Relaxed surfaces of IrNi16LiO18 (P-31m)

Miller indices refer to the conventional cell with roughly a = 5.1 Å, c = 14.5 Å. A slab's termination, or an adsorbate's site, needn't be the most stable one. Unless it was free, the lattice is the bulk crystal's, which may come from another functional.

A (11-24) slab with CO added as an adsorbate (1 C, 4 Ir, 4 Li, 64 Ni and 73 O atoms), relaxed in r2SCAN+U with the first 36 atoms held:
146
Lattice="8.9111 0 0 0 17.8004 0 0 0 20.728" pbc="T T F"
Ni 2.962 0.063 5.932
Ni 5.944 0.063 5.932
Ni 8.908 0.063 5.937
O 4.453 1.457 5.939
O 4.454 7.38 5.901
Ir 8.907 14.813 5.856
O 1.487 16.315 5.939
O 7.418 16.316 5.938
O 1.478 1.453 5.954
O 7.427 1.453 5.954
Ni 2.974 3.026 5.974
Ni 5.932 3.025 5.974
Ni 8.908 3.085 5.964
O 1.536 4.38 5.968
O 4.453 4.434 5.978
O 7.37 4.38 5.967
Ni 2.959 5.973 6.005
Ni 5.947 5.973 6.005
Li 8.907 6.018 6.016
O 7.374 7.45 5.978
O 1.533 7.45 5.978
Ni 2.993 8.815 6.021
Ni 5.914 8.815 6.021
Ni 8.909 8.802 5.988
O 1.488 10.392 5.959
O 4.453 10.363 5.971
O 7.418 10.391 5.959
Ni 2.986 11.741 5.995
Ni 5.921 11.741 5.995
Ni 8.908 11.736 5.996
O 4.453 13.336 5.957
O 1.476 13.369 5.967
O 7.429 13.367 5.967
Ni 2.986 14.757 5.956
Ni 5.921 14.756 5.956
O 4.453 16.315 5.953
O 8.908 14.868 7.873
Ni 4.453 1.54 8.003
Ni 1.479 1.554 7.991
Ni 7.427 1.554 7.991
O 8.908 2.942 8.043
Ni 1.47 4.516 8.003
Ni 4.453 4.529 8.021
Ni 7.435 4.516 8.003
O 2.942 5.89 8.049
O 5.963 5.89 8.049
Ni 1.482 7.424 8.037
Li 4.454 7.426 8.039
Ni 7.424 7.424 8.037
O 8.908 8.902 7.996
O 2.963 11.892 8.025
O 5.943 11.892 8.025
O 8.909 11.893 8.027
Ni 1.485 13.268 8.036
Ni 4.453 13.269 8.034
Ni 7.421 13.268 8.037
O 2.97 14.868 8.02
O 5.936 14.868 8.02
Ni 1.485 16.32 7.993
Ir 4.453 16.313 8.022
Ni 7.42 16.32 7.993
O 2.981 17.786 8.027
O 5.925 17.786 8.027
O 8.909 17.791 8.023
O 2.981 2.923 8.061
O 5.925 2.923 8.061
O 8.908 5.923 8.086
O 2.941 8.925 8.051
O 5.964 8.925 8.051
Ni 1.473 10.315 8.057
Ni 4.453 10.3 8.059
Ni 7.433 10.314 8.058
Ni 2.977 0.012 10.149
Ni 5.928 0.012 10.149
O 1.472 1.446 10.129
O 7.433 1.446 10.13
Ni 2.98 3.033 10.115
Ni 5.925 3.032 10.115
Ni 8.908 3.046 10.121
O 1.494 4.415 10.146
O 4.453 4.429 10.134
O 7.412 4.414 10.146
Ni 2.977 5.996 10.107
Ni 5.928 5.996 10.107
Ni 8.908 6.009 10.108
O 1.507 7.385 10.12
O 7.397 7.385 10.12
Ni 2.968 8.886 10.131
Ni 5.938 8.886 10.131
Li 8.906 8.884 10.124
O 1.507 10.423 10.118
O 4.453 10.387 10.085
O 7.398 10.423 10.118
Ni 8.908 11.784 10.138
O 1.465 13.396 10.093
O 4.453 13.374 10.116
O 7.441 13.397 10.093
O 1.47 16.326 10.128
O 4.452 16.32 10.129
O 7.435 16.326 10.129
Ir 8.908 17.797 10.126
O 4.452 7.41 10.176
Ni 2.982 11.794 10.159
Ni 5.924 11.795 10.159
Ni 2.97 14.763 10.158
Ni 5.935 14.764 10.158
Ni 8.908 14.772 10.171
O 4.453 1.466 10.278
Ni 1.457 7.499 12.148
Ni 7.447 7.499 12.149
Li 4.456 10.285 12.149
O 2.972 0.01 12.196
O 5.933 0.009 12.196
Ni 1.454 1.557 12.185
Ni 7.451 1.557 12.185
O 2.983 2.924 12.181
O 5.922 2.923 12.181
O 8.908 2.976 12.206
Ni 1.462 4.576 12.172
Ni 4.452 4.583 12.158
Ni 7.442 4.576 12.172
O 2.96 5.917 12.212
O 5.943 5.916 12.212
O 8.908 5.949 12.199
Ni 4.453 7.511 12.183
O 2.917 8.863 12.193
O 5.988 8.863 12.193
Ni 1.491 10.338 12.162
Ni 7.414 10.339 12.162
O 2.912 11.938 12.193
O 5.994 11.937 12.193
O 8.909 11.888 12.182
Ni 4.453 13.227 12.195
Ni 1.477 13.288 12.179
Ni 7.429 13.288 12.18
O 2.966 14.865 12.202
O 5.939 14.865 12.202
O 8.909 14.862 12.205
Ni 4.453 16.239 12.203
Ni 1.487 16.25 12.22
Ni 7.418 16.25 12.22
O 8.908 17.791 12.199
O 8.909 8.936 12.268
Ir 4.452 1.491 12.429
C 4.453 1.501 14.23
O 4.455 1.491 15.383

A (11-24) slab (4 Ir, 4 Li, 64 Ni and 72 O atoms), relaxed in r2SCAN+U with the first 36 atoms held:
144
Lattice="8.9111 0 0 0 17.8004 0 0 0 20.728" pbc="T T F"
Ni 2.962 0.063 5.932
Ni 5.944 0.063 5.932
Ni 8.908 0.063 5.937
O 4.453 1.457 5.939
O 4.454 7.38 5.901
Ir 8.907 14.813 5.856
O 1.487 16.315 5.939
O 7.418 16.316 5.938
O 1.478 1.453 5.954
O 7.427 1.453 5.954
Ni 2.974 3.026 5.974
Ni 5.932 3.025 5.974
Ni 8.908 3.085 5.964
O 1.536 4.38 5.968
O 4.453 4.434 5.978
O 7.37 4.38 5.967
Ni 2.959 5.973 6.005
Ni 5.947 5.973 6.005
Li 8.907 6.018 6.016
O 7.374 7.45 5.978
O 1.533 7.45 5.978
Ni 2.993 8.815 6.021
Ni 5.914 8.815 6.021
Ni 8.909 8.802 5.988
O 1.488 10.392 5.959
O 4.453 10.363 5.971
O 7.418 10.391 5.959
Ni 2.986 11.741 5.995
Ni 5.921 11.741 5.995
Ni 8.908 11.736 5.996
O 4.453 13.336 5.957
O 1.476 13.369 5.967
O 7.429 13.367 5.967
Ni 2.986 14.757 5.956
Ni 5.921 14.756 5.956
O 4.453 16.315 5.953
O 8.908 14.869 7.87
Ni 4.453 1.545 7.978
Ni 1.478 1.553 7.995
Ni 7.427 1.553 7.995
O 8.908 2.941 8.045
Ni 1.468 4.519 8.003
Ni 4.453 4.53 8.024
Ni 7.438 4.519 8.003
O 2.943 5.889 8.05
O 5.963 5.889 8.05
Ni 1.483 7.426 8.037
Li 4.453 7.428 8.041
Ni 7.424 7.426 8.037
O 8.909 8.903 7.995
O 2.963 11.891 8.024
O 5.943 11.891 8.025
O 8.909 11.893 8.027
Ni 1.485 13.268 8.037
Ni 4.453 13.269 8.034
Ni 7.421 13.268 8.037
O 2.971 14.868 8.019
O 5.935 14.868 8.019
Ni 1.486 16.319 7.992
Ir 4.453 16.315 8.024
Ni 7.419 16.319 7.992
O 2.988 17.795 8.029
O 5.918 17.795 8.029
O 8.908 17.791 8.022
O 2.985 2.919 8.064
O 5.921 2.919 8.064
O 8.909 5.925 8.084
O 2.942 8.926 8.051
O 5.965 8.926 8.051
Ni 1.473 10.315 8.058
Ni 4.453 10.3 8.059
Ni 7.433 10.315 8.058
Ir 8.908 0.001 10.128
O 1.481 1.447 10.137
O 7.425 1.447 10.136
Ni 2.966 3.045 10.123
Ni 5.94 3.045 10.123
Ni 8.909 3.046 10.126
O 1.488 4.422 10.14
O 4.453 4.419 10.137
O 7.418 4.422 10.14
Ni 2.977 5.998 10.109
Ni 5.929 5.998 10.109
Ni 8.909 6.013 10.109
O 1.509 7.387 10.119
O 7.397 7.387 10.119
Ni 2.968 8.888 10.132
Ni 5.938 8.888 10.132
Li 8.909 8.886 10.127
O 1.508 10.424 10.118
O 4.453 10.388 10.085
O 7.398 10.424 10.118
Ni 8.909 11.784 10.139
O 1.466 13.397 10.092
O 4.453 13.374 10.114
O 7.44 13.397 10.092
O 1.463 16.324 10.119
O 4.453 16.325 10.13
O 7.442 16.324 10.119
O 4.453 7.41 10.175
Ni 2.982 11.795 10.16
Ni 5.924 11.795 10.16
Ni 2.972 14.762 10.16
Ni 5.934 14.762 10.161
Ni 8.909 14.771 10.174
Ni 2.965 17.796 10.16
Ni 5.941 17.797 10.16
O 4.453 1.446 10.289
Ni 1.458 7.498 12.149
Ni 7.448 7.498 12.149
Li 4.454 10.287 12.15
Ni 1.464 1.559 12.201
Ni 7.442 1.559 12.201
O 2.975 2.941 12.195
O 5.931 2.941 12.196
O 8.909 2.977 12.206
Ni 1.465 4.573 12.17
Ni 4.453 4.576 12.169
Ni 7.441 4.573 12.17
O 2.963 5.92 12.21
O 5.943 5.92 12.21
O 8.909 5.95 12.198
Ni 4.453 7.51 12.182
O 2.918 8.864 12.194
O 5.988 8.864 12.194
Ni 1.491 10.34 12.162
Ni 7.415 10.34 12.162
O 2.912 11.939 12.193
O 5.994 11.939 12.193
O 8.909 11.889 12.183
Ni 4.453 13.231 12.194
Ni 1.477 13.292 12.18
Ni 7.429 13.292 12.18
O 2.968 14.863 12.2
O 5.938 14.863 12.2
O 8.909 14.865 12.206
Ni 1.491 16.258 12.217
Ni 4.453 16.25 12.217
Ni 7.415 16.258 12.217
O 2.958 17.795 12.213
O 5.948 17.795 12.213
O 8.909 17.797 12.199
Ir 4.453 1.498 12.303
O 8.909 8.936 12.269

A (11-24) slab with H2O added as an adsorbate (2 H, 4 Ir, 4 Li, 64 Ni and 73 O atoms), relaxed in r2SCAN+U with the first 36 atoms held:
147
Lattice="8.9111 0 0 0 17.8004 0 0 0 20.728" pbc="T T F"
Ni 2.962 0.063 5.932
Ni 5.944 0.063 5.932
Ni 8.908 0.063 5.937
O 4.453 1.457 5.939
O 4.454 7.38 5.901
Ir 8.907 14.813 5.856
O 1.487 16.315 5.939
O 7.418 16.316 5.938
O 1.478 1.453 5.954
O 7.427 1.453 5.954
Ni 2.974 3.026 5.974
Ni 5.932 3.025 5.974
Ni 8.908 3.085 5.964
O 1.536 4.38 5.968
O 4.453 4.434 5.978
O 7.37 4.38 5.967
Ni 2.959 5.973 6.005
Ni 5.947 5.973 6.005
Li 8.907 6.018 6.016
O 7.374 7.45 5.978
O 1.533 7.45 5.978
Ni 2.993 8.815 6.021
Ni 5.914 8.815 6.021
Ni 8.909 8.802 5.988
O 1.488 10.392 5.959
O 4.453 10.363 5.971
O 7.418 10.391 5.959
Ni 2.986 11.741 5.995
Ni 5.921 11.741 5.995
Ni 8.908 11.736 5.996
O 4.453 13.336 5.957
O 1.476 13.369 5.967
O 7.429 13.367 5.967
Ni 2.986 14.757 5.956
Ni 5.921 14.756 5.956
O 4.453 16.315 5.953
O 8.908 14.866 7.874
Ni 4.453 1.541 7.994
Ni 1.48 1.554 7.991
Ni 7.425 1.554 7.991
O 8.908 2.94 8.049
Ni 1.471 4.514 8.004
Ni 4.452 4.527 8.021
Ni 7.434 4.514 8.004
Ni 1.482 7.425 8.038
Li 4.451 7.426 8.039
Ni 7.424 7.424 8.039
O 8.909 8.901 7.999
O 2.963 11.891 8.027
O 5.943 11.89 8.026
O 8.91 11.891 8.029
Ni 1.485 13.27 8.037
Ni 4.453 13.271 8.034
Ni 7.422 13.269 8.037
O 2.969 14.869 8.021
O 5.937 14.87 8.019
Ni 1.484 16.32 7.993
Ir 4.453 16.316 8.021
Ni 7.422 16.321 7.993
O 2.969 17.776 8.016
O 5.937 17.776 8.016
O 8.908 17.794 8.031
O 2.969 2.935 8.052
O 5.936 2.935 8.052
O 2.942 5.891 8.053
O 5.963 5.89 8.053
O 8.908 5.923 8.091
O 2.94 8.925 8.057
O 5.965 8.925 8.053
Ni 1.474 10.316 8.066
Ni 4.452 10.3 8.061
Ni 7.434 10.315 8.058
O 4.453 1.472 10.048
Ni 2.983 0.022 10.143
Ni 5.922 0.022 10.143
Ir 8.908 0.005 10.133
Ni 2.984 3.025 10.112
Ni 5.92 3.025 10.112
Ni 8.908 3.043 10.127
O 4.452 4.425 10.145
Ni 2.975 5.992 10.108
Ni 5.927 5.992 10.109
Ni 8.906 6.006 10.111
O 1.504 7.387 10.127
O 7.397 7.383 10.128
Li 0.002 8.894 10.122
Ni 2.964 8.891 10.145
Ni 5.937 8.885 10.132
O 1.51 10.421 10.144
O 4.454 10.386 10.088
O 7.401 10.417 10.123
Ni 0.001 11.785 10.14
O 1.466 13.405 10.094
O 4.457 13.381 10.112
O 7.438 13.405 10.09
O 1.47 16.337 10.135
O 4.453 16.328 10.131
O 7.435 16.337 10.136
O 1.475 1.451 10.151
O 7.43 1.451 10.151
O 1.496 4.409 10.156
O 7.408 4.409 10.158
O 4.45 7.407 10.179
Ni 2.982 11.8 10.16
Ni 5.926 11.799 10.155
Ni 2.973 14.771 10.158
Ni 5.935 14.773 10.156
Ni 8.909 14.779 10.174
Ni 1.458 7.483 12.143
Li 4.467 10.3 12.132
O 2.994 0.033 12.215
O 5.91 0.032 12.215
O 8.908 0.005 12.206
Ni 1.46 1.553 12.204
Ni 7.445 1.554 12.204
O 3.004 2.903 12.213
O 5.901 2.903 12.213
O 8.908 2.969 12.219
Ni 1.458 4.565 12.175
Ni 4.45 4.58 12.17
Ni 7.444 4.568 12.176
O 2.956 5.906 12.217
O 5.942 5.907 12.219
O 8.908 5.942 12.205
Ni 4.454 7.507 12.182
Ni 7.432 7.487 12.157
O 2.926 8.842 12.219
O 5.982 8.865 12.198
Ni 1.513 10.387 12.233
Ni 7.402 10.352 12.161
O 5.995 11.942 12.188
O 8.894 11.907 12.167
O 2.931 11.966 12.183
Ni 4.459 13.246 12.191
Ni 1.476 13.298 12.182
Ni 7.429 13.3 12.176
O 2.97 14.881 12.202
O 5.937 14.878 12.203
O 8.909 14.876 12.207
Ni 1.493 16.262 12.221
Ni 4.453 16.256 12.215
Ni 7.413 16.262 12.221
Ir 4.453 1.506 12.374
O 8.877 8.903 12.355
H 0.608 9.438 13.99
O 1.285 10.071 14.338
H 2.073 9.534 14.48

A (11-24) slab with H2O added as an adsorbate (2 H, 4 Ir, 4 Li, 64 Ni and 73 O atoms), relaxed in r2SCAN+U with the first 36 atoms held:
147
Lattice="8.9111 0 0 0 17.8004 0 0 0 20.728" pbc="T T F"
Ni 2.962 0.063 5.932
Ni 5.944 0.063 5.932
Ni 8.908 0.063 5.937
O 4.453 1.457 5.939
O 4.454 7.38 5.901
Ir 8.907 14.813 5.856
O 1.487 16.315 5.939
O 7.418 16.316 5.938
O 1.478 1.453 5.954
O 7.427 1.453 5.954
Ni 2.974 3.026 5.974
Ni 5.932 3.025 5.974
Ni 8.908 3.085 5.964
O 1.536 4.38 5.968
O 4.453 4.434 5.978
O 7.37 4.38 5.967
Ni 2.959 5.973 6.005
Ni 5.947 5.973 6.005
Li 8.907 6.018 6.016
O 7.374 7.45 5.978
O 1.533 7.45 5.978
Ni 2.993 8.815 6.021
Ni 5.914 8.815 6.021
Ni 8.909 8.802 5.988
O 1.488 10.392 5.959
O 4.453 10.363 5.971
O 7.418 10.391 5.959
Ni 2.986 11.741 5.995
Ni 5.921 11.741 5.995
Ni 8.908 11.736 5.996
O 4.453 13.336 5.957
O 1.476 13.369 5.967
O 7.429 13.367 5.967
Ni 2.986 14.757 5.956
Ni 5.921 14.756 5.956
O 4.453 16.315 5.953
O 8.905 14.865 7.872
Ni 4.453 1.546 7.977
Ni 1.479 1.553 7.994
Ni 7.427 1.553 7.994
O 8.909 2.942 8.044
Ni 1.469 4.518 8.002
Ni 4.454 4.529 8.023
Ni 7.438 4.518 8.002
O 2.944 5.889 8.048
O 5.965 5.89 8.048
Ni 1.483 7.424 8.035
Li 4.456 7.426 8.04
Ni 7.424 7.426 8.037
O 8.907 8.904 7.997
O 2.964 11.889 8.024
O 5.941 11.891 8.036
O 8.904 11.893 8.028
Ni 1.484 13.267 8.036
Ni 4.449 13.271 8.041
Ni 7.419 13.268 8.041
O 2.971 14.867 8.019
O 5.934 14.865 8.018
Ni 1.486 16.319 7.992
Ir 4.453 16.315 8.024
Ni 7.418 16.32 7.991
O 2.989 17.795 8.028
O 5.916 17.796 8.027
O 8.909 17.791 8.019
O 2.986 2.919 8.062
O 5.921 2.92 8.062
O 8.909 5.925 8.081
O 2.944 8.926 8.051
O 5.965 8.928 8.053
Ni 1.473 10.316 8.056
Ni 4.453 10.302 8.063
Ni 7.432 10.318 8.064
Ir 8.909 0.007 10.124
O 1.483 1.453 10.135
O 7.424 1.452 10.135
Ni 2.967 3.044 10.121
Ni 5.942 3.044 10.121
Ni 8.91 3.045 10.125
O 1.489 4.422 10.138
O 4.455 4.419 10.135
O 7.42 4.422 10.138
Ni 0 6.008 10.107
Ni 2.981 5.993 10.106
Ni 5.932 5.995 10.106
O 1.513 7.382 10.115
O 7.402 7.386 10.118
Li 0.014 8.872 10.119
Ni 2.967 8.88 10.125
Ni 5.943 8.886 10.136
O 1.505 10.416 10.11
O 4.461 10.393 10.098
O 7.379 10.442 10.134
Ni 8.909 11.785 10.142
O 1.459 13.402 10.086
O 4.452 13.367 10.133
O 7.426 13.378 10.11
O 1.459 16.328 10.11
O 4.448 16.332 10.129
O 7.448 16.329 10.106
Ni 2.965 -0.002 10.16
O 4.456 7.408 10.172
Ni 2.98 11.8 10.162
Ni 5.907 11.812 10.168
Ni 2.97 14.765 10.159
Ni 5.927 14.762 10.161
Ni 8.903 14.774 10.164
Ni 5.94 17.798 10.158
O 4.453 1.451 10.29
Ni 1.47 7.481 12.147
Ni 7.453 7.477 12.149
Li 4.383 10.196 12.116
O 2.959 0.003 12.212
O 5.947 0.003 12.209
O 8.909 0.006 12.195
Ni 1.465 1.56 12.202
Ni 7.442 1.56 12.201
O 2.974 2.946 12.194
O 5.933 2.944 12.194
O 8.909 2.978 12.204
Ni 1.469 4.564 12.17
Ni 4.456 4.566 12.169
Ni 7.445 4.563 12.17
O 0.002 5.942 12.197
O 2.968 5.914 12.208
O 5.947 5.912 12.208
Ni 4.463 7.486 12.181
O 2.926 8.849 12.188
O 5.995 8.847 12.197
Ni 1.502 10.341 12.155
Ni 7.473 10.293 12.174
O 0.014 11.896 12.183
O 2.885 11.916 12.171
Ni 1.48 13.294 12.176
Ni 7.482 13.338 12.195
O 2.944 14.893 12.187
O 5.967 14.886 12.167
O 8.909 14.874 12.194
Ni 1.485 16.275 12.214
Ni 4.461 16.252 12.224
Ni 7.416 16.274 12.211
Ir 4.453 1.501 12.303
O 0.018 8.913 12.265
O 6.125 11.865 12.312
Ni 4.368 13.321 12.316
H 5.68 12.105 13.283
O 4.929 12.893 14.149
H 4.253 12.377 14.596

A (11-24) slab with H2O added as an adsorbate (2 H, 4 Ir, 4 Li, 64 Ni and 73 O atoms, net moment 2 μB), relaxed in r2SCAN+U with the first 36 atoms held:
147
Lattice="8.9111 0 0 0 17.8004 0 0 0 20.728" pbc="T T F"
Ni 2.962 0.063 5.932
Ni 5.944 0.063 5.932
Ni 8.908 0.063 5.937
O 4.453 1.457 5.939
O 4.454 7.38 5.901
Ir 8.907 14.813 5.856
O 1.487 16.315 5.939
O 7.418 16.316 5.938
O 1.478 1.453 5.954
O 7.427 1.453 5.954
Ni 2.974 3.026 5.974
Ni 5.932 3.025 5.974
Ni 8.908 3.085 5.964
O 1.536 4.38 5.968
O 4.453 4.434 5.978
O 7.37 4.38 5.967
Ni 2.959 5.973 6.005
Ni 5.947 5.973 6.005
Li 8.907 6.018 6.016
O 7.374 7.45 5.978
O 1.533 7.45 5.978
Ni 2.993 8.815 6.021
Ni 5.914 8.815 6.021
Ni 8.909 8.802 5.988
O 1.488 10.392 5.959
O 4.453 10.363 5.971
O 7.418 10.391 5.959
Ni 2.986 11.741 5.995
Ni 5.921 11.741 5.995
Ni 8.908 11.736 5.996
O 4.453 13.336 5.957
O 1.476 13.369 5.967
O 7.429 13.367 5.967
Ni 2.986 14.757 5.956
Ni 5.921 14.756 5.956
O 4.453 16.315 5.953
O 8.907 14.865 7.874
Ni 4.453 1.541 7.994
Ni 1.479 1.555 7.992
Ni 7.425 1.554 7.993
Ni 1.471 4.514 8.005
Ni 4.454 4.526 8.022
Ni 7.436 4.516 8.006
Ni 1.483 7.422 8.038
Li 4.455 7.422 8.04
Ni 7.425 7.422 8.039
O 8.909 8.901 7.998
O 2.964 11.891 8.026
O 5.943 11.891 8.026
O 8.909 11.893 8.028
Ni 1.485 13.27 8.036
Ni 4.453 13.271 8.034
Ni 7.421 13.27 8.037
O 2.969 14.867 8.021
O 5.937 14.867 8.021
Ni 1.483 16.32 7.993
Ir 4.452 16.314 8.021
Ni 7.421 16.32 7.994
O 2.969 17.773 8.014
O 5.936 17.775 8.016
O 8.907 17.793 8.029
O 2.969 2.936 8.051
O 5.939 2.937 8.055
O 8.906 2.943 8.052
O 2.944 5.89 8.052
O 5.966 5.889 8.058
O 8.907 5.921 8.098
O 2.943 8.926 8.052
O 5.966 8.925 8.053
Ni 1.474 10.316 8.056
Ni 4.454 10.301 8.058
Ni 7.433 10.316 8.057
O 4.447 1.468 10.045
Ni 2.98 0.015 10.141
Ni 5.92 0.02 10.144
Ir 8.906 0 10.132
O 1.475 1.445 10.144
Ni 2.983 3.022 10.11
Ni 5.92 3.024 10.118
Ni 8.904 3.045 10.134
O 4.453 4.427 10.144
Ni 2.979 5.993 10.109
Ni 5.933 5.986 10.121
Ni 8.909 6.005 10.124
O 1.512 7.386 10.12
O 7.397 7.379 10.126
Li 0.006 8.893 10.115
Ni 2.972 8.888 10.129
Ni 5.939 8.887 10.131
O 1.51 10.425 10.118
O 4.455 10.388 10.086
O 7.399 10.425 10.118
Ni 8.909 11.789 10.137
O 1.464 13.399 10.094
O 4.453 13.375 10.116
O 7.44 13.399 10.095
O 1.466 16.328 10.134
O 4.451 16.321 10.131
O 7.431 16.331 10.138
O 7.429 1.446 10.153
O 1.497 4.412 10.157
O 7.405 4.414 10.205
O 4.458 7.407 10.179
Ni 2.983 11.799 10.158
Ni 5.925 11.799 10.158
Ni 2.97 14.768 10.158
Ni 5.933 14.769 10.159
Ni 8.907 14.777 10.174
Ni 1.469 7.51 12.147
Ni 7.465 7.52 12.135
Li 4.457 10.296 12.145
O 2.98 0.008 12.212
O 5.902 0.021 12.215
Ni 1.459 1.546 12.198
Ni 7.444 1.557 12.208
O 3 2.899 12.207
O 5.881 2.873 12.199
O 0.015 2.958 12.208
Ni 7.447 4.541 12.242
Ni 1.463 4.571 12.171
Ni 4.443 4.567 12.164
O 2.968 5.906 12.22
O 0.033 5.987 12.226
Ni 4.454 7.514 12.182
O 2.924 8.869 12.195
O 5.995 8.865 12.197
Ni 1.495 10.351 12.161
Ni 7.417 10.353 12.161
O 2.912 11.942 12.193
O 5.995 11.943 12.194
O 8.909 11.894 12.183
Ni 4.453 13.235 12.194
Ni 1.477 13.297 12.179
Ni 7.429 13.298 12.18
O 2.967 14.866 12.203
O 5.935 14.87 12.205
O 8.906 14.869 12.209
Ni 4.451 16.247 12.215
Ni 1.491 16.257 12.221
Ni 7.409 16.26 12.223
O 8.902 17.798 12.205
O 5.918 5.928 12.258
O 0.001 8.949 12.273
Ir 4.439 1.491 12.371
H 6.597 5.468 14.094
O 7.321 4.85 14.317
H 8.101 5.418 14.387

A (11-24) slab with H2O added as an adsorbate (2 H, 4 Ir, 4 Li, 64 Ni and 73 O atoms), relaxed in r2SCAN+U with the first 36 atoms held:
147
Lattice="8.9111 0 0 0 17.8004 0 0 0 20.728" pbc="T T F"
Ni 2.962 0.063 5.932
Ni 5.944 0.063 5.932
Ni 8.908 0.063 5.937
O 4.453 1.457 5.939
O 4.454 7.38 5.901
Ir 8.907 14.813 5.856
O 1.487 16.315 5.939
O 7.418 16.316 5.938
O 1.478 1.453 5.954
O 7.427 1.453 5.954
Ni 2.974 3.026 5.974
Ni 5.932 3.025 5.974
Ni 8.908 3.085 5.964
O 1.536 4.38 5.968
O 4.453 4.434 5.978
O 7.37 4.38 5.967
Ni 2.959 5.973 6.005
Ni 5.947 5.973 6.005
Li 8.907 6.018 6.016
O 7.374 7.45 5.978
O 1.533 7.45 5.978
Ni 2.993 8.815 6.021
Ni 5.914 8.815 6.021
Ni 8.909 8.802 5.988
O 1.488 10.392 5.959
O 4.453 10.363 5.971
O 7.418 10.391 5.959
Ni 2.986 11.741 5.995
Ni 5.921 11.741 5.995
Ni 8.908 11.736 5.996
O 4.453 13.336 5.957
O 1.476 13.369 5.967
O 7.429 13.367 5.967
Ni 2.986 14.757 5.956
Ni 5.921 14.756 5.956
O 4.453 16.315 5.953
O 8.908 14.865 7.875
Ni 4.453 1.541 7.994
Ni 1.481 1.554 7.991
Ni 7.425 1.554 7.991
O 8.908 2.94 8.049
Ni 1.471 4.513 8.004
Ni 4.453 4.526 8.021
Ni 7.435 4.513 8.004
Ni 1.482 7.423 8.036
Li 4.453 7.423 8.036
Ni 7.424 7.423 8.036
O 8.909 8.902 7.997
O 2.964 11.891 8.03
O 5.942 11.89 8.03
O 8.909 11.893 8.028
Ni 1.486 13.269 8.037
Ni 4.453 13.27 8.041
Ni 7.42 13.269 8.037
O 2.97 14.867 8.022
O 5.936 14.867 8.022
Ni 1.484 16.32 7.993
Ir 4.453 16.315 8.022
Ni 7.421 16.32 7.993
O 2.969 17.775 8.015
O 5.936 17.776 8.015
O 8.908 17.793 8.029
O 2.969 2.935 8.052
O 5.937 2.935 8.052
O 2.943 5.89 8.052
O 5.963 5.89 8.052
O 8.909 5.921 8.09
O 2.942 8.925 8.052
O 5.964 8.925 8.052
Ni 1.474 10.316 8.057
Ni 4.453 10.303 8.061
Ni 7.432 10.316 8.058
O 4.453 1.471 10.048
Ni 2.984 0.022 10.143
Ni 5.922 0.022 10.143
Ir 8.909 0.006 10.131
Ni 2.985 3.024 10.113
Ni 5.921 3.024 10.113
Ni 8.909 3.044 10.128
O 4.453 4.425 10.146
Ni 2.977 5.99 10.109
Ni 5.929 5.99 10.109
Ni 8.909 6.005 10.11
O 1.509 7.382 10.123
O 7.397 7.382 10.123
Ni 2.966 8.883 10.128
Ni 5.941 8.883 10.128
Li 8.909 8.882 10.118
O 1.511 10.425 10.118
O 4.453 10.388 10.09
O 7.396 10.425 10.118
Ni 8.909 11.787 10.136
O 1.466 13.398 10.095
O 4.453 13.372 10.132
O 7.44 13.398 10.095
O 1.467 16.336 10.13
O 4.453 16.327 10.132
O 7.438 16.336 10.13
O 1.477 1.453 10.151
O 7.429 1.453 10.151
O 1.497 4.41 10.158
O 7.409 4.41 10.158
O 4.453 7.407 10.178
Ni 2.984 11.802 10.172
Ni 5.922 11.802 10.173
Ni 2.974 14.768 10.16
Ni 5.932 14.768 10.16
Ni 8.909 14.78 10.169
Ni 1.458 7.495 12.149
Ni 7.448 7.495 12.149
Li 4.453 10.235 12.092
O 2.995 0.033 12.214
O 5.911 0.033 12.214
O 8.908 0.008 12.205
Ni 1.46 1.556 12.204
Ni 7.446 1.556 12.204
O 3.005 2.903 12.213
O 5.901 2.903 12.213
O 8.909 2.973 12.219
Ni 1.46 4.571 12.176
Ni 4.453 4.579 12.171
Ni 7.446 4.571 12.176
O 2.962 5.909 12.218
O 5.944 5.909 12.218
O 8.908 5.948 12.203
Ni 4.453 7.5 12.183
O 2.92 8.857 12.195
O 5.986 8.857 12.195
Ni 1.484 10.339 12.157
Ni 7.422 10.339 12.157
O 2.883 11.924 12.222
O 6.022 11.924 12.222
O 8.909 11.894 12.182
Ni 1.468 13.304 12.174
Ni 7.438 13.304 12.174
O 2.955 14.887 12.193
O 5.951 14.887 12.193
O 8.909 14.874 12.202
Ni 1.493 16.268 12.217
Ni 4.453 16.251 12.219
Ni 7.414 16.268 12.217
O 8.909 8.93 12.27
Ni 4.453 13.267 12.258
Ir 4.453 1.507 12.374
H 3.687 12.259 14.174
H 5.216 12.258 14.179
O 4.451 12.84 14.334
